Relaxed structures from a DFT study of the intrinsic stacking fault on (111) in a random diamond-cubic Ge0.833Sn0.167 alloy

They can include metastable forms and reference structures, such as a clean host or a free molecule. Learned potentials proposed many of the starting structures, and made any amorphous part.

The alloy (Ge120Sn24), relaxed in r2SCAN:
144
Lattice="12.3631 -7.1378 0 0 14.2756 0 0 -2.3793 20.2252" pbc="T T T"
Ge 6.164 1.185 0.251
Ge 8.076 4.828 0.277
Ge 10.297 -5.933 0.382
Ge 4.216 -2.361 0.393
Ge 12.35 -2.381 0.437
Ge 2.106 1.205 0.38
Sn 0.08 11.963 0.445
Ge 8.212 -2.375 0.47
Ge 10.201 1.049 0.459
Ge 4.123 4.596 0.513
Sn 1.94 8.381 0.476
Ge 6.344 8.413 0.491
Ge 10.228 -5.898 2.84
Ge 2.146 1.142 2.849
Ge 4.174 -2.444 2.911
Sn 6.155 1.147 2.873
Ge 10.34 1.145 2.925
Sn 8.139 4.73 2.883
Ge 0.006 4.897 2.918
Ge 8.235 -2.402 2.966
Ge 4.051 4.753 2.996
Ge 6.195 8.351 2.965
Ge 0.167 11.818 3.041
Ge 2.043 8.344 3.088
Ge 2.181 -1.194 3.664
Ge 8.33 2.279 3.728
Sn 0.016 2.402 3.749
Ge 8.242 -4.776 3.765
Ge 6.183 -1.302 3.794
Ge 10.283 -1.19 3.766
Ge 12.349 2.332 3.843
Ge 4.059 2.417 3.826
Ge 2.036 5.987 3.798
Ge 6.049 5.999 3.819
Ge 4.125 9.489 3.75
Sn 10.409 5.977 3.851
Ge 8.382 -4.85 6.229
Ge 4.156 9.362 6.219
Ge 10.291 -1.25 6.254
Sn 2.085 -1.056 6.266
Ge 6.203 -1.111 6.266
Ge 12.221 2.279 6.303
Sn 8.238 2.388 6.34
Ge 4.098 2.454 6.301
Ge 2.027 5.934 6.289
Ge 6.165 5.981 6.296
Ge 12.361 -4.743 6.388
Ge 10.322 5.956 6.468
Sn 6.237 -3.598 7.106
Ge 10.317 -3.581 7.056
Ge 12.295 -0.062 7.11
Ge 4.239 0.136 7.137
Ge 2.045 3.585 7.085
Ge 6.088 3.67 7.144
Ge 4.111 7.069 7.109
Ge 8.248 7.108 7.147
Sn 2.038 10.591 7.122
Ge 8.282 -0.106 7.162
Ge 12.286 -7.054 7.254
Ge 10.366 3.607 7.253
Ge 8.196 -0.003 9.648
Ge 12.23 0.009 9.594
Ge 4.172 0.103 9.591
Ge 6.231 3.624 9.629
Ge 4.24 7.134 9.59
Ge 8.275 7.088 9.634
Ge 6.239 -3.62 9.713
Sn 10.238 -3.582 9.69
Ge 0.002 -0.055 9.716
Ge 10.3 3.544 9.719
Sn 2.11 3.628 9.71
Ge 1.957 10.749 9.722
Ge 6.187 1.264 10.368
Ge 6.263 8.304 10.403
Ge 10.302 -6.083 10.539
Ge 12.318 -2.242 10.514
Ge 2.08 1.087 10.474
Ge 10.238 1.177 10.52
Ge 8.271 4.749 10.478
Ge 12.31 4.729 10.543
Ge 4.305 4.853 10.546
Sn 2.049 8.286 10.546
Sn 4.12 -2.347 10.573
Ge 8.115 -2.304 10.576
Ge 2.049 1.021 12.946
Ge 10.327 -6.091 13.029
Ge 12.344 -2.214 12.967
Sn 6.151 1.21 13.017
Ge 8.311 4.747 13.004
Ge 4.256 4.866 13.047
Sn 6.212 8.365 13.04
Ge 0.002 11.824 13.039
Ge 8.114 -2.293 13.053
Ge 10.319 1.186 13.065
Ge 4.064 -2.384 13.224
Ge 2.036 8.332 13.186
Sn 2.074 3.536 13.724
Ge 0.022 -0.095 13.761
Sn 10.268 -3.567 13.857
Ge 8.306 -0.005 13.925
Ge 12.359 0.048 13.94
Ge 10.318 3.552 13.879
Ge 6.27 3.69 13.88
Ge 8.328 7.047 13.912
Ge 4.064 7.165 13.949
Ge 6.151 -3.444 13.996
Ge 4.015 -0.05 13.979
Ge 2.027 10.689 13.96
Sn 0.084 -0.088 16.397
Ge 8.227 -0.009 16.419
Ge 12.346 0.037 16.444
Ge 6.337 3.52 16.352
Ge 10.307 3.555 16.408
Ge 8.141 7.077 16.402
Ge 4.131 7.295 16.414
Ge 6.192 -3.533 16.491
Ge 10.204 -3.415 16.489
Ge 4.155 -0.024 16.477
Sn 1.942 3.533 16.497
Ge 2.054 10.687 16.459
Ge 10.265 1.187 17.134
Ge 6.198 1.187 17.211
Sn 4.261 4.829 17.224
Ge 2.067 8.348 17.246
Ge 4.109 -2.406 17.271
Ge 8.188 -2.321 17.321
Ge 12.199 -2.28 17.339
Ge 8.279 4.748 17.255
Ge 6.183 8.37 17.27
Ge -0.001 11.753 17.32
Sn 10.209 -5.883 17.353
Ge 2.176 1.101 17.42
Ge 4.122 -2.384 19.746
Sn 10.197 1.121 19.738
Ge 6.125 1.164 19.706
Ge 8.269 4.802 19.746
Ge 2.202 8.416 19.709
Ge 8.187 -2.434 19.805
Ge 12.202 -2.435 19.793
Ge 0.017 -2.241 19.792
Ge 6.236 8.339 19.789
Ge 2.058 1.175 19.88
Ge 10.266 -5.928 19.966
Sn 4.253 4.692 19.959

The alloy (Ge120Sn24), relaxed in r2SCAN:
144
Lattice="12.3631 -7.1378 0 0 14.2756 0 2.0605 1.1896 20.2246" pbc="T T T"
Ge 6.158 1.178 0.268
Ge 8.078 4.831 0.277
Ge 4.215 -2.359 0.39
Ge 12.35 -2.387 0.429
Ge 2.111 1.193 0.375
Ge 10.291 8.339 0.38
Sn 0.072 11.954 0.438
Ge 8.214 -2.375 0.472
Ge 10.191 1.049 0.468
Ge 4.121 4.6 0.507
Sn 1.947 8.377 0.48
Ge 6.341 8.411 0.498
Ge 2.15 1.137 2.838
Ge 10.221 8.375 2.834
Ge 12.37 -2.244 2.914
Sn 6.154 1.144 2.886
Ge 10.336 1.144 2.929
Sn 8.143 4.733 2.884
Ge 4.172 11.832 2.91
Ge 8.235 -2.403 2.969
Ge 12.527 4.672 3.041
Ge 4.051 4.757 2.994
Ge 6.194 8.35 2.97
Ge 2.046 8.342 3.095
Sn 12.379 -4.743 3.73
Ge 8.333 2.283 3.73
Ge 2.18 13.084 3.656
Ge 6.179 -1.303 3.799
Ge 10.285 -1.191 3.763
Ge 4.056 2.42 3.82
Ge 2.037 5.987 3.804
Ge 6.053 6.001 3.821
Ge 4.128 9.492 3.763
Ge 8.242 9.501 3.767
Ge 12.347 2.325 3.853
Sn 10.413 5.981 3.852
Ge 10.29 -1.25 6.249
Ge 4.16 9.368 6.239
Ge 8.382 9.428 6.23
Ge 6.193 -1.107 6.27
Ge 12.221 2.269 6.321
Sn 8.25 2.389 6.339
Ge 4.096 2.458 6.294
Ge 2.029 5.935 6.298
Ge 6.174 5.984 6.3
Sn 2.087 13.238 6.256
Ge 12.359 -4.749 6.365
Ge 10.332 5.965 6.468
Ge 10.322 -3.582 7.039
Ge 12.289 -0.083 7.137
Ge 2.032 3.577 7.063
Ge 6.094 3.663 7.124
Ge 4.119 7.067 7.123
Sn 2.031 10.612 7.104
Sn 6.246 10.685 7.122
Ge 8.273 -0.111 7.152
Ge 4.233 0.149 7.153
Ge 8.258 7.11 7.154
Ge 10.373 3.619 7.259
Ge 12.292 7.227 7.263
Ge 8.184 -0.014 9.633
Ge 12.213 -0.028 9.633
Ge 4.16 0.119 9.616
Ge 6.236 3.601 9.601
Ge 4.25 7.121 9.61
Ge 8.289 7.089 9.645
Sn 10.254 -3.591 9.666
Sn 2.081 3.6 9.679
Ge 10.297 3.566 9.725
Ge 12.37 7.093 9.731
Ge 6.262 10.662 9.732
Ge 1.94 10.789 9.698
Ge 6.191 1.258 10.389
Ge 6.286 8.306 10.413
Ge 2.066 1.094 10.534
Ge 10.205 1.19 10.471
Ge 8.248 4.747 10.481
Ge 4.283 4.79 10.476
Sn 2.037 8.318 10.466
Sn 4.123 11.933 10.549
Ge 8.16 -2.307 10.59
Ge 12.32 -2.296 10.578
Ge 12.302 4.756 10.584
Ge 10.319 8.207 10.554
Ge 4.128 4.637 12.94
Ge 2.037 1.098 13.029
Sn 6.172 1.188 13.05
Ge 10.194 1.239 12.976
Ge 8.249 4.766 13.01
Ge 10.362 8.287 13.047
Sn 6.32 8.395 13.049
Ge 12.352 -2.479 13.051
Ge 8.284 -2.326 13.077
Ge 12.34 4.767 13.105
Ge 2.002 8.473 13.065
Ge 4.1 11.946 13.19
Ge 2.08 3.468 13.717
Sn 4.024 7.074 13.845
Ge 10.28 -3.628 13.862
Sn 12.301 0.02 13.919
Ge 10.258 3.558 13.861
Ge 6.193 3.672 13.929
Ge 8.423 7.066 13.889
Ge 12.372 7.136 13.906
Ge 2.055 10.76 13.949
Ge 6.222 10.891 13.939
Ge 4.016 -0.009 13.98
Ge 8.323 -0.019 13.953
Ge 10.177 -3.621 16.373
Sn 2.149 3.485 16.367
Ge 6.24 3.564 16.444
Ge 10.266 3.553 16.383
Ge 8.412 7.044 16.362
Ge 12.374 7.131 16.422
Ge 6.209 10.898 16.409
Ge 4.114 -0.007 16.468
Ge 8.271 0.019 16.462
Ge 12.254 0.162 16.535
Ge 2.049 10.753 16.451
Sn 3.998 7.099 16.591
Ge 12.312 4.75 17.112
Ge 6.188 1.172 17.231
Ge 8.265 4.74 17.246
Ge 10.335 8.321 17.243
Sn 6.345 8.413 17.19
Ge 4.132 11.927 17.25
Ge 8.25 -2.329 17.293
Sn 12.264 -2.325 17.338
Ge 2.062 1.06 17.327
Ge 10.235 1.256 17.326
Ge 4.246 4.647 17.423
Ge 1.888 8.443 17.369
Ge 6.19 1.185 19.722
Ge 8.188 4.724 19.73
Sn 12.247 4.682 19.722
Ge 10.324 8.376 19.737
Ge 4.264 11.983 19.712
Ge 8.299 -2.367 19.804
Ge 10.237 1.139 19.81
Ge 14.256 1.141 19.813
Ge 2.075 1.328 19.796
Ge 4.122 4.728 19.881
Sn 6.32 8.265 19.933
Ge 12.324 -2.366 19.957

The alloy (Ge120Sn24), relaxed in r2SCAN:
144
Lattice="12.3631 -7.1378 0 0 14.2756 0 -2.0605 1.1896 20.2256" pbc="T T T"
Ge 6.165 1.169 0.257
Ge 8.084 4.819 0.265
Ge 10.3 -5.938 0.368
Ge 4.208 -2.361 0.393
Ge 2.113 1.201 0.384
Ge -0.004 4.755 0.428
Sn 0.08 11.956 0.444
Ge 8.212 -2.373 0.47
Ge 10.19 1.043 0.474
Ge 4.12 4.598 0.508
Sn 1.946 8.388 0.488
Ge 6.345 8.408 0.494
Ge 10.228 -5.898 2.822
Ge 2.15 1.14 2.848
Sn 6.159 1.138 2.876
Ge 10.332 1.144 2.939
Sn 8.146 4.728 2.875
Ge 0.011 4.897 2.913
Ge 4.167 11.83 2.912
Ge 8.233 -2.399 2.971
Ge 4.05 4.755 2.991
Ge 6.194 8.349 2.966
Ge 0.165 11.811 3.043
Ge 2.043 8.346 3.099
Ge 2.175 -1.194 3.663
Ge 8.324 2.283 3.743
Sn 0.014 2.4 3.732
Ge 6.173 -1.304 3.804
Ge 10.285 -1.19 3.772
Ge 4.064 2.419 3.815
Ge 2.037 5.989 3.799
Ge 6.053 5.999 3.81
Sn 10.411 5.986 3.844
Ge 4.124 9.491 3.761
Ge 8.243 9.499 3.756
Ge -0.019 9.466 3.858
Ge 4.152 9.364 6.233
Ge 8.38 9.427 6.22
Ge 10.292 -1.248 6.262
Sn 2.078 -1.052 6.262
Ge 6.185 -1.108 6.278
Ge 4.102 2.458 6.286
Ge 2.028 5.935 6.288
Ge 6.17 5.985 6.287
Ge -0.147 9.412 6.323
Ge -0.003 2.394 6.367
Sn 8.235 2.392 6.357
Ge 10.329 5.979 6.459
Ge 10.319 -3.585 7.038
Sn 6.241 -3.6 7.109
Ge 4.217 0.149 7.146
Ge 2.046 3.576 7.053
Ge 6.083 3.68 7.148
Ge -0.06 7.063 7.141
Ge 4.115 7.062 7.107
Ge 8.25 7.111 7.148
Sn 2.031 10.597 7.129
Ge 8.269 -0.114 7.165
Ge 10.365 3.636 7.242
Ge -0.067 0.097 7.264
Ge 4.138 0.129 9.606
Ge 6.216 3.633 9.635
Ge -0.111 7.121 9.637
Ge 4.243 7.113 9.589
Ge 8.277 7.079 9.639
Sn 10.248 -3.606 9.662
Ge 8.18 -0.015 9.65
Sn 2.111 3.597 9.667
Ge 10.295 3.587 9.7
Ge 6.251 10.643 9.716
Ge 1.949 10.766 9.728
Ge 0.013 14.24 9.733
Ge 6.166 1.276 10.348
Ge 10.23 1.212 10.415
Ge 6.265 8.286 10.403
Sn 4.133 -2.33 10.536
Ge -0.024 4.825 10.514
Ge 8.251 4.751 10.511
Ge 10.306 8.183 10.544
Sn 2.085 8.304 10.548
Ge 8.143 -2.336 10.582
Ge 2.061 1.115 10.574
Ge 4.261 4.825 10.55
Ge -0.055 11.9 10.562
Ge 10.325 1.331 12.888
Sn 6.051 1.268 12.98
Ge 0.007 4.635 12.968
Ge 10.337 8.238 13.033
Sn 6.216 8.309 13.038
Ge 8.251 -2.477 13.06
Ge 2.025 1.145 13.091
Ge 4.088 4.784 13.052
Ge 8.26 4.783 13.059
Ge 0.017 11.917 13.068
Ge 4.114 -2.321 13.173
Ge 2.176 8.386 13.181
Ge 10.327 -3.672 13.739
Sn -0.013 7.121 13.806
Sn 8.326 0.005 13.91
Ge 2.059 3.52 13.867
Ge 10.326 3.603 13.863
Ge 6.153 3.717 13.919
Ge 4.101 7.076 13.941
Ge 8.364 7.099 13.946
Ge 2.083 10.762 13.916
Ge -0.002 14.265 13.908
Ge 6.158 -3.489 13.953
Ge 3.997 -0.01 13.997
Sn 10.375 -3.663 16.382
Ge 2.114 3.534 16.41
Ge 6.152 3.59 16.414
Ge 10.302 3.6 16.395
Ge 4.254 7.05 16.397
Ge 8.272 7.112 16.446
Ge 6.06 10.676 16.433
Ge 2.07 10.88 16.394
Ge 0.009 14.256 16.422
Ge 4.112 0.027 16.488
Ge 8.163 0.166 16.521
Sn -0.144 7.101 16.56
Ge 8.219 4.738 17.126
Ge 6.214 8.315 17.237
Sn 2.19 8.412 17.22
Ge 0.005 11.922 17.226
Ge 4.105 -2.33 17.302
Ge 2.046 1.169 17.257
Ge 6.119 1.257 17.287
Ge 4.123 4.737 17.251
Ge 10.324 8.183 17.321
Sn 8.15 -2.309 17.365
Ge 10.136 1.314 17.376
Ge 0.125 4.644 17.392
Ge 2.058 1.185 19.739
Ge 4.058 4.716 19.731
Sn 8.144 4.673 19.732
Ge 6.207 8.369 19.733
Ge 0.138 11.985 19.697
Ge 10.332 -5.814 19.792
Ge 4.168 -2.368 19.808
Ge 6.124 1.134 19.784
Ge 10.141 1.148 19.82
Ge 0.007 4.731 19.862
Ge 8.209 -2.359 19.974
Sn 2.19 8.267 19.955

The alloy (Ge120Sn24), relaxed in r2SCAN:
144
Lattice="12.3631 -7.1378 0 0 14.2756 0 2.0605 1.1896 20.2236" pbc="T T T"
Ge 6.177 1.17 0.272
Ge 8.079 4.821 0.301
Ge 4.212 -2.352 0.413
Ge 12.367 -2.376 0.423
Ge 2.131 1.216 0.375
Ge 10.292 8.333 0.386
Sn 0.074 11.98 0.44
Ge 8.208 -2.375 0.494
Ge 10.214 1.049 0.455
Ge 4.13 4.603 0.521
Sn 1.948 8.386 0.489
Ge 6.311 8.391 0.487
Ge 2.157 1.151 2.84
Ge 10.221 8.367 2.839
Ge 12.379 -2.237 2.909
Sn 6.161 1.135 2.892
Ge 10.349 1.141 2.921
Sn 8.145 4.724 2.905
Ge 4.169 11.837 2.93
Ge 8.229 -2.401 2.985
Ge 12.525 4.688 3.045
Ge 4.051 4.758 3.003
Ge 6.174 8.336 2.963
Ge 2.046 8.344 3.101
Sn 12.378 -4.737 3.729
Ge 8.341 2.269 3.734
Ge 2.176 13.096 3.664
Ge 6.177 -1.306 3.825
Ge 10.288 -1.192 3.764
Ge 12.349 2.333 3.847
Ge 4.064 2.42 3.825
Ge 2.036 5.989 3.81
Ge 6.048 5.994 3.83
Ge 4.12 9.49 3.769
Ge 8.228 9.49 3.754
Sn 10.409 5.982 3.874
Ge 4.148 9.359 6.241
Ge 8.37 9.42 6.22
Ge 10.293 -1.248 6.251
Ge 6.197 -1.114 6.298
Ge 12.22 2.276 6.314
Sn 8.256 2.381 6.346
Ge 4.102 2.455 6.297
Ge 2.026 5.934 6.299
Ge 6.166 5.978 6.305
Sn 2.084 13.243 6.264
Ge 12.359 -4.744 6.368
Ge 10.328 5.974 6.49
Ge 10.312 -3.584 7.028
Ge 12.294 -0.072 7.133
Ge 2.042 3.579 7.067
Ge 6.101 3.659 7.13
Ge 4.112 7.06 7.129
Sn 2.029 10.616 7.109
Sn 6.234 10.666 7.124
Ge 8.285 -0.114 7.174
Ge 4.237 0.148 7.162
Ge 8.241 7.11 7.165
Ge 10.377 3.625 7.258
Ge 12.296 7.238 7.279
Ge 12.234 -0.008 9.627
Ge 4.17 0.121 9.622
Ge 6.247 3.598 9.608
Ge 4.236 7.105 9.616
Sn 10.235 -3.594 9.654
Ge 8.204 -0.017 9.661
Sn 2.096 3.606 9.684
Ge 10.312 3.577 9.72
Ge 8.259 7.082 9.656
Ge 6.235 10.629 9.732
Ge 1.941 10.796 9.704
Ge 12.372 7.113 9.75
Ge 6.205 1.255 10.392
Ge 12.312 -2.291 10.521
Ge 2.086 1.112 10.541
Ge 10.24 1.21 10.479
Ge 8.263 4.738 10.488
Ge 4.299 4.782 10.502
Ge 10.287 8.202 10.531
Sn 2.051 8.331 10.492
Ge 6.244 8.278 10.455
Ge 8.123 -2.336 10.569
Ge 12.309 4.775 10.587
Sn 4.122 11.935 10.551
Ge 12.338 -2.467 12.957
Ge 8.13 -2.433 13.022
Ge 2.081 1.158 13.016
Sn 6.218 1.171 13.034
Ge 10.33 1.305 12.965
Ge 4.252 4.679 12.961
Ge 8.296 4.752 13
Ge 10.299 8.289 12.992
Ge 12.359 4.818 13.086
Sn 6.145 8.287 13.094
Ge 2.001 8.462 13.091
Ge 4.061 11.938 13.178
Ge 12.365 -4.827 13.678
Sn 2.113 5.943 13.777
Sn 10.252 -1.159 13.885
Ge 4.049 2.394 13.901
Ge 8.358 2.449 13.906
Ge 12.325 2.45 13.862
Ge 6.233 5.769 13.892
Ge 10.283 5.969 13.869
Ge 8.345 9.542 13.866
Ge 2.039 13.133 13.941
Ge 6.155 -1.306 13.96
Ge 3.989 9.606 13.952
Sn 12.365 -4.868 16.328
Ge 6.19 -1.204 16.441
Ge 4.158 2.345 16.424
Ge 8.265 2.383 16.423
Ge 12.296 2.41 16.366
Ge 6.231 5.778 16.366
Ge 10.238 5.923 16.378
Ge 4.009 9.644 16.431
Ge 8.339 9.605 16.357
Ge 2.071 13.096 16.443
Ge 10.147 -1.063 16.514
Sn 2.204 6.031 16.53
Ge 12.328 4.778 17.101
Sn 6.175 8.309 17.116
Ge 6.217 1.166 17.202
Ge 8.251 4.71 17.242
Ge 4.136 11.959 17.244
Ge 8.215 -2.358 17.32
Ge 2.17 1.148 17.301
Ge 10.283 1.254 17.302
Ge 10.208 8.25 17.255
Ge 2.002 8.525 17.299
Sn 12.248 -2.313 17.405
Ge 4.275 4.657 17.36
Ge 6.202 1.186 19.719
Ge 8.189 4.718 19.742
Sn 12.254 4.691 19.725
Ge 4.262 11.997 19.724
Ge 8.285 -2.376 19.836
Ge 10.263 1.133 19.807
Ge 14.281 1.153 19.773
Ge 2.1 1.356 19.792
Ge 10.307 8.362 19.755
Ge 4.15 4.749 19.854
Sn 6.287 8.247 19.887
Ge 12.325 -2.363 20.016

The alloy (Ge120Sn24), relaxed in r2SCAN:
144
Lattice="12.3631 -7.1378 0 0 14.2756 0 -2.0605 1.1896 20.2218" pbc="T T T"
Ge 6.199 1.143 0.29
Ge 8.098 4.827 0.308
Ge 10.288 -5.936 0.392
Ge 4.213 -2.363 0.418
Ge 10.219 1.028 0.431
Ge 2.108 1.209 0.357
Sn 0.079 11.972 0.445
Ge 8.223 -2.381 0.465
Ge 4.12 4.599 0.496
Ge -0.023 4.764 0.468
Sn 1.927 8.395 0.509
Ge 6.329 8.403 0.48
Ge 10.224 -5.899 2.843
Ge 2.151 1.144 2.829
Sn 6.177 1.124 2.903
Ge 10.35 1.133 2.907
Sn 8.157 4.732 2.912
Ge -0.001 4.904 2.94
Ge 4.173 11.829 2.934
Ge 8.241 -2.404 2.969
Ge 4.05 4.757 2.983
Ge 6.186 8.342 2.957
Ge 0.169 11.822 3.047
Ge 2.038 8.348 3.117
Ge 2.182 -1.184 3.666
Ge 8.353 2.271 3.735
Sn 0.019 2.4 3.739
Ge 6.188 -1.317 3.823
Ge 10.282 -1.187 3.782
Ge 4.069 2.416 3.803
Ge 2.037 5.987 3.807
Ge 6.049 5.997 3.82
Ge 4.127 9.485 3.771
Ge 8.233 9.494 3.755
Sn 10.423 5.989 3.874
Ge -0.022 9.471 3.853
Ge 4.153 9.358 6.244
Ge 8.37 9.421 6.217
Ge 10.289 -1.245 6.266
Ge 6.199 -1.117 6.297
Sn 2.081 -1.035 6.266
Sn 8.26 2.378 6.349
Ge 4.104 2.455 6.279
Ge 2.026 5.933 6.295
Ge 6.165 5.981 6.3
Ge -0.153 9.417 6.317
Ge -0.003 2.396 6.377
Ge 10.333 5.976 6.487
Ge 10.305 -3.585 7.029
Ge 2.048 3.577 7.063
Ge 6.102 3.661 7.122
Ge -0.066 7.071 7.135
Ge 4.104 7.058 7.129
Sn 2.025 10.609 7.105
Sn 6.238 10.669 7.129
Ge 8.28 -0.118 7.189
Ge 4.232 0.151 7.15
Ge 8.245 7.109 7.155
Ge -0.069 0.104 7.284
Ge 10.369 3.631 7.268
Ge 4.157 0.127 9.61
Ge 6.247 3.605 9.604
Ge -0.124 7.137 9.628
Ge 4.222 7.106 9.617
Ge 8.265 7.082 9.647
Sn 10.215 -3.598 9.652
Ge 8.199 -0.023 9.678
Sn 2.105 3.605 9.68
Ge 10.3 3.582 9.73
Ge 6.238 10.638 9.737
Ge 1.932 10.786 9.701
Ge 0.003 14.26 9.753
Ge 6.195 1.258 10.373
Ge 6.246 8.276 10.412
Sn 4.114 -2.337 10.526
Ge 10.242 1.21 10.477
Ge -0.057 4.838 10.47
Ge 4.305 4.786 10.512
Ge 8.255 4.75 10.51
Ge 10.283 8.207 10.548
Sn 2.05 8.335 10.538
Ge 8.123 -2.339 10.619
Ge 2.078 1.117 10.554
Ge -0.057 11.92 10.571
Ge -0.034 4.662 12.891
Ge 2.07 1.164 13.037
Sn 6.202 1.175 13.003
Ge 10.337 1.306 12.958
Ge 4.257 4.686 12.976
Ge 8.289 4.775 13.036
Sn 6.152 8.281 13.029
Ge 10.298 8.295 13.017
Ge 8.131 -2.44 13.093
Ge 4.06 -2.331 13.146
Ge -0.002 11.969 13.059
Ge 2.009 8.478 13.157
Ge -0.005 2.336 13.708
Sn 2.083 5.92 13.742
Ge 8.316 -4.776 13.899
Ge 2.038 -1.155 13.927
Sn 10.294 -1.161 13.887
Ge 4.049 2.395 13.906
Ge 8.346 2.439 13.86
Ge 6.215 5.814 13.927
Ge 10.311 5.977 13.888
Ge -0.057 9.629 13.872
Ge 4.055 9.619 13.923
Ge 6.126 -1.286 13.953
Ge 6.099 -1.126 16.424
Ge 4.157 2.344 16.426
Sn -0.037 2.361 16.378
Ge 8.24 2.365 16.354
Ge 6.193 5.899 16.417
Ge 10.281 5.938 16.403
Ge 8.24 9.416 16.395
Ge 4.254 9.64 16.386
Ge -0.14 9.653 16.375
Ge 2.068 13.074 16.424
Ge 10.366 -1.078 16.521
Sn 2.089 5.833 16.488
Ge 8.252 4.715 17.112
Ge 6.206 1.197 17.22
Ge 6.184 8.302 17.211
Sn 2.065 8.493 17.195
Ge -0.011 11.972 17.222
Sn 8.225 -2.375 17.325
Ge 4.133 -2.332 17.29
Ge 2.146 1.132 17.267
Ge 10.264 1.268 17.271
Ge 4.242 4.648 17.319
Ge 10.202 8.243 17.287
Ge -0.098 4.791 17.419
Sn 8.147 4.676 19.732
Ge 6.201 8.368 19.732
Ge 0.141 11.993 19.709
Ge 10.306 -5.799 19.779
Ge 4.171 -2.364 19.813
Ge 6.152 1.114 19.751
Ge 10.174 1.126 19.761
Ge 2.088 1.179 19.758
Ge 4.097 4.692 19.791
Ge -0.034 4.763 19.893
Sn 2.157 8.277 19.942
Ge 8.215 -2.37 19.963

The alloy (Ge120Sn24), relaxed in r2SCAN:
144
Lattice="12.3631 -7.1378 0 0 14.2756 0 0 -2.3793 20.2235" pbc="T T T"
Ge 6.173 1.181 0.262
Ge 8.069 4.826 0.291
Ge 10.293 -5.928 0.397
Ge 12.353 -2.407 0.442
Ge 4.223 -2.346 0.425
Ge 2.108 1.234 0.357
Ge 8.213 -2.391 0.476
Ge 10.196 1.039 0.459
Ge 4.121 4.583 0.526
Sn 1.939 8.388 0.465
Ge 6.336 8.408 0.485
Sn 0.062 12.008 0.466
Ge 10.225 -5.894 2.849
Ge 2.148 1.162 2.831
Ge 4.179 -2.436 2.937
Sn 6.165 1.147 2.883
Ge 10.339 1.144 2.924
Sn 8.136 4.729 2.898
Ge 0.007 4.884 2.922
Ge 8.237 -2.409 2.974
Ge 4.046 4.746 3.007
Ge 6.186 8.349 2.961
Ge 2.043 8.347 3.082
Ge 0.159 11.839 3.061
Ge 2.181 -1.169 3.659
Ge 8.337 2.28 3.745
Ge 8.233 -4.78 3.764
Ge 6.19 -1.297 3.813
Ge 10.288 -1.19 3.765
Ge 12.348 2.338 3.839
Sn 0.017 2.398 3.758
Ge 4.063 2.414 3.828
Ge 2.032 5.99 3.798
Ge 6.044 6.002 3.825
Ge 4.122 9.49 3.762
Sn 10.399 5.991 3.872
Ge 8.371 -4.853 6.225
Ge 4.148 9.357 6.234
Ge 10.296 -1.249 6.253
Ge 6.206 -1.107 6.287
Sn 2.082 -1.025 6.261
Ge 12.22 2.28 6.305
Ge 4.104 2.45 6.299
Ge 2.024 5.934 6.29
Ge 6.164 5.982 6.304
Ge 12.361 -4.743 6.392
Sn 8.251 2.384 6.358
Ge 10.322 5.974 6.486
Ge 10.308 -3.586 7.037
Sn 6.231 -3.603 7.11
Ge 12.296 -0.066 7.13
Ge 2.051 3.579 7.073
Ge 6.094 3.663 7.14
Ge 4.104 7.055 7.125
Sn 2.031 10.617 7.098
Ge 8.292 -0.116 7.179
Ge 4.239 0.141 7.16
Ge 8.242 7.112 7.165
Ge 12.286 -7.042 7.283
Ge 10.376 3.623 7.259
Ge 12.239 -0.001 9.625
Ge 4.169 0.108 9.619
Ge 6.24 3.602 9.623
Ge 4.227 7.097 9.613
Ge 6.229 -3.639 9.715
Sn 10.225 -3.603 9.661
Ge 8.215 -0.023 9.667
Sn 2.114 3.603 9.69
Ge 10.311 3.57 9.722
Ge 8.264 7.084 9.654
Ge 1.944 10.792 9.694
Ge 12.358 -7.167 9.752
Ge 6.21 1.245 10.371
Ge 6.241 8.284 10.408
Ge 12.315 -2.295 10.475
Ge 2.077 1.1 10.524
Ge 10.251 1.209 10.505
Ge 8.265 4.742 10.483
Sn 2.056 8.337 10.506
Ge 10.282 -6.072 10.57
Sn 4.12 -2.347 10.565
Ge 8.117 -2.342 10.58
Ge 4.303 4.792 10.552
Ge 12.313 4.769 10.574
Ge 12.342 -2.468 12.895
Ge 8.118 -2.444 13.038
Ge 2.067 1.139 12.992
Sn 6.228 1.152 13.001
Ge 10.345 1.309 13.006
Ge 4.261 4.698 13.031
Ge 8.308 4.768 12.99
Sn 6.145 8.298 13.025
Ge 10.295 -5.984 13.05
Ge 2.018 8.475 13.112
Ge 0.013 11.95 13.063
Ge 4.066 -2.348 13.199
Ge 0.017 2.334 13.677
Ge 4.048 2.353 13.835
Sn 2.072 5.952 13.787
Ge 8.298 -4.747 13.896
Ge 2.034 -1.156 13.946
Sn 10.265 -1.19 13.863
Ge 8.34 2.463 13.878
Ge 12.352 2.477 13.901
Ge 6.276 5.831 13.898
Ge 10.317 5.943 13.87
Ge 6.151 -1.306 13.984
Ge 4.032 9.587 13.963
Ge 4.167 2.214 16.318
Sn 0.087 2.421 16.329
Ge 8.133 -4.674 16.389
Ge 8.239 2.385 16.381
Ge 12.344 2.444 16.421
Ge 10.3 5.821 16.37
Ge 6.352 6.001 16.37
Ge 4.121 9.555 16.444
Ge 2.058 -1.208 16.452
Ge 6.179 -1.216 16.473
Ge 10.207 -1.171 16.493
Sn 1.966 6.049 16.543
Ge 10.287 1.213 17.141
Ge 6.208 1.15 17.187
Sn 4.266 4.667 17.212
Ge 8.282 4.724 17.244
Ge 6.169 8.353 17.249
Sn 10.196 -6.007 17.308
Ge 4.122 -2.38 17.256
Ge 8.197 -2.375 17.307
Ge 2.179 1.129 17.303
Ge 12.357 4.785 17.263
Ge 2.06 8.535 17.298
Ge 12.192 -2.314 17.367
Ge 6.12 1.159 19.705
Ge 8.184 -2.46 19.808
Ge 12.199 -2.466 19.823
Ge 4.125 -2.375 19.752
Ge 0.013 -2.198 19.77
Sn 10.198 1.127 19.757
Ge 2.071 1.2 19.818
Ge 8.274 4.802 19.752
Ge 6.228 8.339 19.792
Ge 2.191 8.467 19.762
Ge 10.265 -5.939 19.948
Sn 4.25 4.669 19.962
